Relaxed crystal structures

Eu2Co2SiN (Immm), relaxed in r2SCAN:
{"group": "Immm", "cell": {"a": 3.845, "b": 6.044, "c": 9.01}, "sites": [["Eu", "4i", 0, 0, 0.3159], ["Co", "4g", 0, 0.2001, 0], ["Si", "2b", 0, 0.5, 0.5], ["N", "2d", 0.5, 0, 0.5]]}

La2Co2GeSi (P4/nmm), no spin, relaxed in r2SCAN:
{"group": "P4/nmm", "origin": 2, "cell": {"a": 4.049, "c": 14.922}, "sites": [["La", "2c", 0.25, 0.25, 0.0988], ["La", "2c", 0.25, 0.25, 0.5975], ["Co", "4f", 0.75, 0.25, 0.2532], ["Si", "2c", 0.25, 0.25, 0.3298], ["Ge", "2c", 0.25, 0.25, 0.8325]]}

Y3Co4Ge2Si2 (I4/mmm), relaxed in r2SCAN:
{"group": "I4/mmm", "cell": {"a": 3.985, "c": 23.001}, "sites": [["Y", "2a", 0, 0, 0], ["Y", "4e", 0, 0, 0.304], ["Co", "8g", 0, 0.5, 0.1024], ["Si", "4e", 0, 0, 0.4459], ["Ge", "4e", 0, 0, 0.1603]]}

La3Co4Ge2Si2 (I4/mmm), relaxed in r2SCAN:
{"group": "I4/mmm", "cell": {"a": 4.135, "c": 24.124}, "sites": [["La", "2a", 0, 0, 0], ["La", "4e", 0, 0, 0.3078], ["Co", "8g", 0, 0.5, 0.1002], ["Si", "4e", 0, 0, 0.4456], ["Ge", "4e", 0, 0, 0.1511]]}

La3Co4Ge2Si2 (I4/mmm), relaxed in r2SCAN:
{"group": "I4/mmm", "cell": {"a": 4.1, "c": 24.8}, "sites": [["La", "2a", 0, 0, 0], ["La", "4e", 0, 0, 0.3072], ["Co", "8g", 0, 0.5, 0.1039], ["Ge", "4e", 0, 0, 0.4446], ["Si", "4e", 0, 0, 0.1481]]}

La3Co4Ge2Si2 (Immm), relaxed in r2SCAN:
{"group": "Immm", "cell": {"a": 4.185, "b": 4.177, "c": 23.849}, "sites": [["La", "2a", 0, 0, 0], ["La", "4j", 0.5, 0, 0.3477], ["Co", "4j", 0.5, 0, 0.1062], ["Co", "4i", 0, 0, 0.2497], ["Si", "4j", 0.5, 0, 0.2057], ["Ge", "4i", 0, 0, 0.4469]]}
